Relaxed surfaces of CoBe3Al2 (R-3m)

Miller indices refer to the conventional cell with roughly a = 4.4 Å, c = 10.8 Å. A slab's termination, or an adsorbate's site, needn't be the most stable one. Unless it was free, the lattice is the bulk crystal's, which may come from another functional.

A (0001) slab (4 Al, 6 Be and 2 Co atoms), relaxed in r2SCAN with the first 6 atoms held:
12
Lattice="4.3836 0 0 -2.1918 3.7963 0 0 0 19.9856" pbc="T T F"
Be 1.096 0.633 9.285
Be 3.288 0.633 9.285
Be 2.192 2.531 9.285
Al 0 2.531 10.701
Co 0 0 11.13
Al 2.192 1.265 11.559
Al 0 0 7.004
Co 2.192 1.265 7.504
Al 0 2.531 7.735
Be 0 1.297 12.901
Be -1.069 3.148 12.901
Be 1.069 3.148 12.901

A (0001) slab (4 Al, 6 Be and 2 Co atoms), relaxed in r2SCAN with the first 6 atoms held:
12
Lattice="4.3836 0 0 -2.1918 3.7963 0 0 0 19.9856" pbc="T T F"
Al 0 0 5.754
Co 2.192 1.265 6.254
Al 0 2.531 6.485
Be 1.096 0.633 8.035
Be 3.288 0.633 8.035
Be 2.192 2.531 8.035
Al 0 2.531 9.414
Co 0 0 9.882
Al 2.192 1.265 10.41
Be 0 1.298 11.659
Be -1.068 3.147 11.659
Be 1.068 3.147 11.659

A (0001) slab with Cl added as an adsorbate (12 Al, 18 Be, 1 Cl and 6 Co atoms), relaxed in r2SCAN with the first 18 atoms held:
37
Lattice="0 7.5926 0 -6.5754 3.7963 0 0 0 19.9856" pbc="T T F"
Al 0 0 5.754
Al -2.192 3.796 5.754
Al -4.384 7.593 5.754
Co -2.192 1.265 6.254
Co -4.384 5.062 6.254
Co 0 5.062 6.254
Al -4.384 2.531 6.485
Al 0 2.531 6.485
Al -2.192 6.327 6.485
Be -1.096 0.633 8.035
Be -2.192 2.531 8.035
Be -5.48 4.429 8.035
Be -3.288 4.429 8.035
Be -1.096 4.429 8.035
Be -4.384 6.327 8.035
Be 0 6.327 8.035
Be -5.48 8.225 8.035
Be -3.288 8.225 8.035
Al -4.384 2.535 9.42
Al -0.004 2.529 9.42
Al -2.188 6.325 9.42
Co 0 0 9.846
Co -2.192 3.796 9.846
Co -4.384 7.593 9.936
Al -4.384 5.076 10.43
Al -6.563 8.851 10.43
Al -2.204 8.851 10.43
Be -0.042 1.278 11.646
Be -1.106 3.121 11.646
Be -5.447 3.193 11.646
Be -3.32 3.193 11.646
Be -2.15 5.075 11.646
Be -1.086 6.917 11.646
Be -5.511 6.942 11.788
Be -3.256 6.942 11.788
Be -4.384 8.894 11.788
Cl -4.384 7.593 13.478

A (0001) slab with Cl added as an adsorbate (12 Al, 18 Be, 1 Cl and 6 Co atoms), relaxed in r2SCAN with the first 18 atoms held:
37
Lattice="0 7.5926 0 -6.5754 3.7963 0 0 0 19.9856" pbc="T T F"
Be 0 1.297 5.835
Be -5.452 3.148 5.835
Be -3.315 3.148 5.835
Be -1.069 3.148 5.835
Be -2.192 5.093 5.835
Be -5.507 6.944 5.835
Be -3.261 6.944 5.835
Be -1.123 6.944 5.835
Be -4.384 8.889 5.835
Al -2.192 1.265 7.176
Al -4.384 5.062 7.176
Al 0 5.062 7.176
Co 0 0 7.605
Co -2.192 3.796 7.605
Co -4.384 7.593 7.605
Al -4.384 2.531 8.035
Al 0 2.531 8.035
Al -2.192 6.327 8.035
Be -1.094 0.637 9.45
Be -5.482 8.221 9.45
Be -3.287 8.224 9.441
Be -6.574 10.124 9.441
Be -2.198 2.523 9.453
Be -5.473 4.434 9.485
Be -3.298 4.435 9.499
Be -1.092 4.439 9.453
Be -4.385 6.319 9.485
Al -2.183 6.343 10.911
Al -4.393 10.107 10.911
Al -6.57 6.324 11.016
Co -2.198 1.276 11.231
Co -0.012 5.062 11.231
Co -4.389 5.065 11.315
Al -4.382 7.637 11.722
Al -0.038 7.569 11.722
Al -2.147 3.77 11.825
Cl -3.536 4.572 13.45

A (0001) slab with OH added as an adsorbate (12 Al, 18 Be, 6 Co, 1 H and 1 O atoms), relaxed in r2SCAN with the first 18 atoms held:
38
Lattice="0 7.5926 0 -6.5754 3.7963 0 0 0 19.9856" pbc="T T F"
Al 0 0 5.754
Al -2.192 3.796 5.754
Al -4.384 7.593 5.754
Co -2.192 1.265 6.254
Co -4.384 5.062 6.254
Co 0 5.062 6.254
Al -4.384 2.531 6.485
Al 0 2.531 6.485
Al -2.192 6.327 6.485
Be -1.096 0.633 8.035
Be -2.192 2.531 8.035
Be -5.48 4.429 8.035
Be -3.288 4.429 8.035
Be -1.096 4.429 8.035
Be -4.384 6.327 8.035
Be 0 6.327 8.035
Be -5.48 8.225 8.035
Be -3.288 8.225 8.035
Al -4.382 2.53 9.43
Al 0 2.533 9.43
Al -2.193 6.326 9.43
Co -2.192 3.796 9.85
Co -4.384 7.593 9.85
Co 0 0 9.905
Al -2.183 1.26 10.428
Al -4.393 5.057 10.428
Al 0 5.072 10.428
Be -3.28 3.126 11.666
Be -1.068 3.189 11.666
Be -2.228 5.073 11.666
Be -3.296 6.923 11.666
Be -5.508 6.985 11.666
Be -4.347 8.87 11.666
Be 0 1.286 11.803
Be -5.462 3.153 11.803
Be -1.114 6.95 11.803
O 0 0 12.883
H 0 0 13.846
